Relaxed structures: LaRhPdIn2

Films of LaRhPdIn2 with (100) faces were cut to different thicknesses. Each has the bulk's composition, and bare surfaces. Indices refer to the conventional cell of the ordered crystal (P4/nmm). The in-plane lattice was held at the bulk's, and all atoms relaxed.

LaRhPdIn2 (P4/nmm), relaxed in PBEsol:
{"group": "P4/nmm", "origin": 2, "cell": {"a": 4.541, "c": 10.627}, "sites": [["In", "2b", 0.25, 0.75, 0.5], ["In", "2c", 0.25, 0.25, 0.1236], ["La", "2c", 0.25, 0.25, 0.773], ["Pd", "2c", 0.25, 0.25, 0.3666], ["Rh", "2a", 0.25, 0.75, 0]]}

LaRhPdIn2 (P4/nmm), relaxed in r2SCAN+rVV10:
{"group": "P4/nmm", "origin": 2, "cell": {"a": 4.572, "c": 10.602}, "sites": [["In", "2b", 0.25, 0.75, 0.5], ["In", "2c", 0.25, 0.25, 0.1226], ["La", "2c", 0.25, 0.25, 0.7715], ["Pd", "2c", 0.25, 0.25, 0.3672], ["Rh", "2a", 0.25, 0.75, 0]]}

The (100) surface of LaRhPdIn2 (P4/nmm), 4.5 Å film, relaxed in r2SCAN:
10
Lattice="4.5941 0 0 0 10.6502 0 0 0 15.2703" pbc="T T F"
In 0 1.421 6.039
La 0 8.827 6.566
Rh 2.297 0.071 6.721
In 2.297 4.622 6.71
Pd 0 3.546 7.62
Pd 2.297 7.104 7.651
Rh 0 10.579 8.549
In 0 6.028 8.56
La 2.297 1.823 8.704
In 2.297 9.23 9.231

The (100) surface of LaRhPdIn2 (P4/nmm), 4.5 Å film, relaxed in PBEsol:
10
Lattice="4.542 0 0 0 10.6234 0 0 0 15.2703" pbc="T T F"
In 0 1.496 6.138
La 0 8.886 6.44
Rh 2.271 0.058 6.725
In 2.271 4.524 6.891
Pd 2.271 7.153 7.372
Pd 0 3.471 7.898
In 0 6.099 8.379
Rh 0 10.565 8.545
La 2.271 1.737 8.83
In 2.271 9.127 9.133

The (100) surface of LaRhPdIn2 (P4/nmm), 6.8 Å film, relaxed in r2SCAN:
15
Lattice="4.5941 0 0 0 10.6502 0 0 0 17.5407" pbc="T T F"
In 0 1.253 6.045
In 2.297 5.254 6.43
Pd 0 3.832 6.544
La 0 8.614 6.609
Rh 2.297 0.122 6.738
La 2.297 2.189 8.77
In 0 5.244 8.77
Pd 2.297 6.642 8.77
In 2.297 9.21 8.77
Rh 0 10.591 8.77
Rh 2.297 0.122 10.803
La 0 8.614 10.931
Pd 0 3.832 10.997
In 2.297 5.254 11.111
In 0 1.253 11.496

The (100) surface of LaRhPdIn2 (P4/nmm), 6.8 Å film, relaxed in PBEsol:
15
Lattice="4.542 0 0 0 10.6234 0 0 0 17.5407" pbc="T T F"
In 0 1.265 6.095
In 2.271 5.233 6.429
Pd 0 3.821 6.562
La 0 8.637 6.61
Rh 2.271 0.093 6.774
La 2.271 2.217 8.77
In 0 5.229 8.77
Pd 2.271 6.597 8.77
In 2.271 9.136 8.77
Rh 0 10.57 8.77
Rh 2.271 0.093 10.766
La 0 8.637 10.93
Pd 0 3.821 10.979
In 2.271 5.233 11.111
In 0 1.265 11.446

The (100) surface of LaRhPdIn2 (P4/nmm), 9.1 Å film, relaxed in r2SCAN:
20
Lattice="4.5941 0 0 0 10.6502 0 0 0 19.811" pbc="T T F"
In 0 1.766 5.793
Pd 0 4.321 6.509
In 2.297 5.724 6.476
Rh 2.297 0.739 6.813
La 0 8.472 7.057
Rh 0 0.096 7.988
La 2.297 2.656 8.451
In 0 5.475 8.904
Pd 2.297 7.089 8.9
In 2.297 9.794 9.182
In 0 0.856 10.629
Pd 0 3.561 10.911
In 2.297 5.175 10.907
La 0 7.994 11.36
Rh 2.297 10.554 11.823
La 2.297 2.178 12.754
Rh 0 9.911 12.998
In 0 4.927 13.335
Pd 2.297 6.33 13.302
In 2.297 8.885 14.018

The (100) surface of LaRhPdIn2 (P4/nmm), 9.1 Å film, relaxed in PBEsol:
20
Lattice="4.542 0 0 0 10.6234 0 0 0 19.811" pbc="T T F"
In 0 1.755 5.808
Pd 0 4.282 6.548
In 2.271 5.697 6.526
Rh 2.271 0.711 6.826
La 0 8.423 7.116
Rh 0 0.106 8
La 2.271 2.639 8.472
In 0 5.462 8.916
Pd 2.271 7.087 8.921
In 2.271 9.77 9.194
In 0 0.853 10.617
Pd 0 3.536 10.89
In 2.271 5.162 10.895
La 0 7.985 11.339
Rh 2.271 10.517 11.811
La 2.271 2.2 12.695
Rh 0 9.913 12.985
In 0 4.926 13.285
Pd 2.271 6.341 13.263
In 2.271 8.868 14.003

The (100) surface of LaRhPdIn2 (P4/nmm), 9.1 Å film, relaxed in r2SCAN+rVV10:
20
Lattice="4.5718 0 0 0 10.604 0 0 0 19.811" pbc="T T F"
In 0 1.746 5.795
Pd 0 4.289 6.526
In 2.286 5.697 6.485
Rh 2.286 0.718 6.815
La 0 8.432 7.053
Rh 0 0.107 8.003
La 2.286 2.644 8.464
In 0 5.451 8.907
Pd 2.286 7.056 8.903
In 2.286 9.748 9.184
In 0 0.856 10.627
Pd 0 3.548 10.908
In 2.286 5.153 10.904
La 0 7.96 11.347
Rh 2.286 10.497 11.808
La 2.286 2.172 12.758
Rh 0 9.886 12.996
In 0 4.907 13.326
Pd 2.286 6.315 13.285
In 2.286 8.858 14.016
